Relaxed surfaces of Fe6AlGe (P4/mmm)

Miller indices refer to the conventional cell with roughly a = 3.6 Å, c = 7.3 Å. A slab's termination, or an adsorbate's site, needn't be the most stable one. Unless it was free, the lattice is the bulk crystal's, which may come from another functional.

A (001) slab (2 Al, 12 Fe and 2 Ge atoms, net moment 30.9 μB), relaxed in r2SCAN with the first 8 atoms held:
16
Lattice="3.646 0 0 0 3.646 0 0 0 26.9204" pbc="T T F"
Fe 0 0 10.721
Al 1.823 1.823 10.721
Fe 1.823 0 12.549
Fe 0 1.823 12.549
Fe 0 0 14.372
Ge 1.823 1.823 14.372
Fe 1.823 0 16.194
Fe 0 1.823 16.194
Ge 1.823 1.823 6.997
Fe 0 0 7.114
Fe 1.823 0 8.896
Fe 0 1.823 8.896
Fe 0 0 18.001
Al 1.823 1.823 18.024
Fe 1.823 0 19.818
Fe 0 1.823 19.818

A (113) slab (12 Al, 72 Fe and 12 Ge atoms, net moment 183.5 μB), relaxed in r2SCAN:
96
Lattice="5.1563 0 0 0 21.273 0 0 0 24.7589" pbc="T T F"
Ge 0 0.919 6.979
Fe 2.578 0.756 7.269
Fe 1.329 2.937 7.623
Fe 3.827 2.937 7.623
Al 2.578 5.169 7.724
Fe 1.267 13.532 7.693
Fe 3.889 13.532 7.693
Al 0 15.764 7.73
Fe 0 5.137 8.043
Fe 2.578 15.705 8.022
Fe 1.272 7.242 8.482
Fe 3.885 7.242 8.482
Fe 1.293 17.83 8.495
Fe 3.863 17.83 8.495
Ge 0 9.451 8.562
Ge 2.578 19.978 8.679
Fe 0 20.173 8.654
Fe 2.578 9.464 8.804
Fe 1.288 0.96 9.314
Fe 3.869 0.96 9.314
Fe 1.293 11.564 9.269
Fe 3.863 11.564 9.269
Fe 2.578 3.176 9.745
Fe 0 13.787 9.739
Al 0 3.149 9.756
Al 2.578 13.741 9.806
Fe 1.279 15.953 10.147
Fe 3.877 15.953 10.147
Fe 1.303 5.341 10.152
Fe 3.853 5.341 10.152
Fe 0 7.536 10.605
Ge 2.578 7.547 10.611
Ge 0 18.179 10.613
Fe 2.578 18.152 10.622
Fe 1.281 9.723 10.989
Fe 3.875 9.723 10.989
Fe 1.294 20.35 10.99
Fe 3.863 20.35 10.99
Fe 0 1.272 11.532
Al 2.578 1.274 11.52
Al 0 11.915 11.495
Fe 2.578 11.883 11.553
Fe 1.29 3.459 11.952
Fe 3.866 3.459 11.952
Fe 1.285 14.084 11.964
Fe 3.871 14.084 11.964
Ge 0 5.651 12.378
Fe 2.578 5.652 12.38
Fe 0 16.272 12.379
Ge 2.578 16.274 12.381
Fe 1.293 7.84 12.795
Fe 3.863 7.84 12.795
Fe 1.288 18.466 12.807
Fe 3.869 18.466 12.807
Fe 0 10.041 13.206
Al 0 20.651 13.239
Fe 2.578 20.652 13.227
Al 2.578 10.009 13.264
Fe 1.285 1.575 13.769
Fe 3.872 1.575 13.769
Fe 1.297 12.201 13.769
Fe 3.859 12.201 13.769
Ge 2.578 3.745 14.146
Fe 0 3.772 14.137
Ge 0 14.377 14.148
Fe 2.578 14.388 14.154
Fe 1.299 5.972 14.612
Fe 3.858 5.972 14.612
Fe 1.275 16.583 14.606
Fe 3.881 16.583 14.606
Fe 2.578 8.137 15.02
Al 0 8.183 14.953
Fe 0 18.748 15.013
Al 2.578 18.776 15.003
Fe 1.29 20.964 15.445
Fe 3.866 20.964 15.445
Fe 1.285 10.36 15.489
Fe 3.872 10.36 15.489
Fe 0 12.46 15.954
Fe 2.578 1.751 16.105
Ge 0 1.946 16.08
Ge 2.578 12.473 16.197
Fe 1.285 4.095 16.263
Fe 3.871 4.095 16.263
Fe 1.307 14.682 16.277
Fe 3.85 14.682 16.277
Fe 0 6.219 16.737
Fe 2.578 16.787 16.716
Al 2.578 6.16 17.029
Al 0 16.755 17.035
Fe 1.311 8.392 17.065
Fe 3.845 8.392 17.065
Fe 1.249 18.987 17.136
Fe 3.908 18.987 17.136
Fe 0 21.168 17.489
Ge 2.578 21.006 17.78

A (100) slab (3 Al, 18 Fe and 3 Ge atoms, net moment 47.2 μB), relaxed in r2SCAN with the first 8 atoms held:
24
Lattice="3.646 0 0 0 7.3016 0 0 0 23.2551" pbc="T T F"
Fe 0 0 10.716
Fe 1.823 1.828 10.716
Fe 0 3.651 10.716
Fe 1.823 5.474 10.716
Al 1.823 0 12.539
Fe 0 1.828 12.539
Ge 1.823 3.651 12.539
Fe 0 5.474 12.539
Fe 0 0 7.041
Fe 0 3.651 7.012
Fe 1.823 1.824 7.136
Fe 1.823 5.478 7.136
Al 1.823 0 8.898
Fe 0 1.826 8.907
Ge 1.823 3.651 8.876
Fe 0 5.475 8.907
Fe 0 0 14.38
Fe 1.823 1.829 14.368
Fe 0 3.651 14.357
Fe 1.823 5.473 14.368
Fe 0 1.873 16.146
Fe 0 5.428 16.146
Al 1.823 0 16.27
Ge 1.823 3.651 16.292

A (001) slab (8 Al, 48 Fe and 8 Ge atoms, net moment 122.2 μB), relaxed in r2SCAN:
64
Lattice="5.1563 0 0 0 10.3125 0 0 0 28.7433" pbc="T T F"
Ge 0 2.698 7.106
Ge 2.578 10.193 7.106
Fe 0 0.168 7.244
Fe 2.578 2.411 7.244
Fe 1.293 3.904 8.872
Fe 3.864 3.904 8.872
Fe 1.289 6.445 8.916
Fe 3.867 6.445 8.916
Fe 1.285 8.987 8.872
Fe 3.871 8.987 8.872
Fe 1.289 1.289 8.96
Fe 3.867 1.289 8.96
Fe 0 0.002 10.737
Al 0 2.61 10.71
Fe 2.578 2.576 10.737
Al 2.578 5.142 10.709
Fe 0 5.164 10.712
Al 0 7.749 10.709
Fe 2.578 7.727 10.712
Al 2.578 10.28 10.71
Fe 1.289 1.289 12.533
Fe 3.867 1.289 12.533
Fe 1.289 6.445 12.539
Fe 3.867 6.445 12.539
Fe 1.288 3.876 12.55
Fe 3.868 3.876 12.55
Fe 1.29 9.015 12.55
Fe 3.866 9.015 12.55
Fe 0 0.004 14.364
Ge 2.578 0.003 14.368
Ge 0 2.575 14.368
Fe 2.578 2.574 14.364
Fe 0 5.16 14.379
Ge 2.578 5.16 14.375
Ge 0 7.731 14.375
Fe 2.578 7.73 14.379
Fe 1.289 1.289 16.204
Fe 3.867 1.289 16.204
Fe 1.29 3.859 16.193
Fe 3.866 3.859 16.193
Fe 1.289 6.445 16.211
Fe 3.867 6.445 16.211
Fe 1.288 9.032 16.193
Fe 3.868 9.032 16.193
Fe 0 0.007 18.031
Al 0 2.592 18.034
Fe 2.578 2.571 18.031
Al 2.578 5.124 18.034
Fe 0 5.158 18.006
Fe 2.578 7.732 18.006
Al 0 7.766 18.034
Al 2.578 10.298 18.034
Fe 1.289 1.289 19.827
Fe 3.867 1.289 19.827
Fe 1.289 6.445 19.784
Fe 3.867 6.445 19.784
Fe 1.285 3.831 19.871
Fe 3.871 3.831 19.871
Fe 1.293 9.06 19.871
Fe 3.864 9.06 19.871
Fe 0 5.324 21.499
Fe 2.578 7.567 21.499
Ge 2.578 5.036 21.637
Ge 0 7.854 21.637
